Relaxed structures: Fm-3m Ag(100) on Pnma SrNbO3(010)

4 cells of Ag(100) on 1 of SrNbO3(010), with [01-1] along [100]; the film is strained by −1.6% and −1.7% in the plane and +2.2% along its normal. The learned potential PET-MAD placed the film on the substrate, for up to three pairs of terminations. DFT then relaxed up to 6 Å on each side of the interface, with the rest of the substrate held and the rest of the film rigid, and the same atoms of each slab alone.

The interface (Ag24Nb6O18Sr6), relaxed in r2SCAN+rVV10:
54
Lattice="5.6759 0 0 0 5.6838 0 0 0 35.84" pbc="T T F"
O 0.062 0.276 6.519
O 2.923 2.554 6.519
Sr 2.696 0.089 6.678
Sr 5.523 2.749 6.679
O 1.268 4.12 8.352
O 4.104 4.405 8.357
Nb 2.821 2.851 8.504
Nb 5.66 5.675 8.504
O 1.55 1.28 8.694
O 4.391 1.563 8.703
O 2.805 3.05 10.522
O 5.65 5.47 10.523
Sr 2.918 0.006 10.576
Sr 0.081 2.835 10.579
O 1.542 1.302 12.394
O 4.38 1.536 12.391
Nb 2.848 2.849 12.551
O 1.302 4.138 12.647
O 4.14 4.384 12.643
Nb 0.01 5.674 12.551
O 0.011 0.144 14.534
O 2.853 2.697 14.534
Sr 2.836 0.011 14.691
Sr 5.673 2.831 14.692
O 1.423 4.262 16.3
O 4.261 4.263 16.301
Nb 0.002 0.003 16.528
O 1.422 1.423 16.479
O 4.26 1.419 16.482
Nb 2.84 2.839 16.527
Ag 1.426 1.421 19.033
Ag 4.264 1.421 19.033
Ag 1.427 4.263 19.017
Ag 4.265 4.262 19.017
Ag 0.009 0 21.055
Ag 2.847 0 21.09
Ag 0.009 2.842 21.09
Ag 2.846 2.842 21.055
Ag 1.429 4.263 23.145
Ag 4.267 4.263 23.145
Ag 1.429 1.421 23.151
Ag 4.267 1.421 23.151
Ag 0.01 0 25.238
Ag 2.848 0 25.238
Ag 0.01 2.842 25.238
Ag 2.848 2.842 25.238
Ag 1.426 1.419 27.332
Ag 4.264 1.419 27.332
Ag 1.426 4.261 27.332
Ag 4.264 4.261 27.332
Ag 0.006 2.841 29.389
Ag 2.844 2.841 29.389
Ag 0.006 5.683 29.389
Ag 2.844 5.683 29.389

The strained slab of Fm-3m Ag(100) alone (Ag24), relaxed in r2SCAN+rVV10:
24
Lattice="5.6759 0 0 0 5.6838 0 0 0 24" pbc="T T F"
Ag 1.433 1.421 6.806
Ag 4.271 1.421 6.806
Ag 1.433 4.263 6.806
Ag 4.271 4.263 6.806
Ag 0.015 -0.001 8.863
Ag 2.853 -0.001 8.863
Ag 0.015 2.841 8.863
Ag 2.853 2.841 8.863
Ag 1.435 1.421 10.957
Ag 4.273 1.421 10.957
Ag 1.435 4.263 10.957
Ag 4.273 4.263 10.957
Ag 0.017 0 13.043
Ag 2.855 0 13.043
Ag 0.017 2.842 13.043
Ag 2.855 2.842 13.043
Ag 1.433 1.419 15.138
Ag 4.271 1.419 15.138
Ag 1.433 4.261 15.138
Ag 4.271 4.261 15.138
Ag 0.013 -0.001 17.194
Ag 2.851 -0.001 17.194
Ag 0.013 2.841 17.194
Ag 2.851 2.841 17.194

The interface (Ag24Nb6O18Sr6), relaxed in r2SCAN+rVV10:
54
Lattice="5.6759 0 0 0 5.6838 0 0 0 38.4" pbc="T T F"
Nb 5.648 0.024 7.539
O 1.391 1.431 7.465
O 4.231 1.425 7.468
Nb 2.81 2.834 7.539
O 1.398 4.272 7.574
O 4.234 4.267 7.571
Sr 5.636 2.855 9.359
Sr 2.797 5.68 9.36
O 5.674 0.112 9.478
O 2.835 2.727 9.476
O 1.26 4.108 11.384
O 4.098 4.42 11.382
Nb 2.837 2.849 11.484
Nb 5.674 5.68 11.485
O 1.567 1.271 11.601
O 4.404 1.574 11.602
Sr 2.897 0.001 13.501
Sr 0.059 2.844 13.501
O 2.806 3.083 13.503
O 5.642 5.446 13.503
O 1.513 1.307 15.212
O 4.351 1.54 15.213
Nb 5.635 0.02 15.553
Nb 2.797 2.826 15.553
O 1.25 4.124 15.705
O 4.088 4.406 15.706
O 0.076 0.379 17.389
O 2.912 2.468 17.389
Sr 2.658 0.022 17.688
Sr 5.496 2.825 17.687
Ag 1.224 1.429 20.546
Ag 4.062 1.431 20.546
Ag 1.231 4.266 20.502
Ag 4.069 4.278 20.502
Ag 2.645 0.005 22.598
Ag 5.485 0.005 22.605
Ag 2.647 2.856 22.605
Ag 5.483 2.856 22.598
Ag 1.228 1.431 24.667
Ag 4.066 1.43 24.666
Ag 1.228 4.272 24.665
Ag 4.066 4.273 24.665
Ag 2.647 0.009 26.745
Ag 5.484 0.009 26.745
Ag 2.647 2.852 26.745
Ag 5.484 2.852 26.745
Ag 1.225 1.428 28.839
Ag 4.063 1.428 28.839
Ag 1.225 4.27 28.839
Ag 4.063 4.27 28.839
Ag 2.643 0.009 30.896
Ag 5.481 0.009 30.896
Ag 2.643 2.851 30.896
Ag 5.481 2.851 30.896
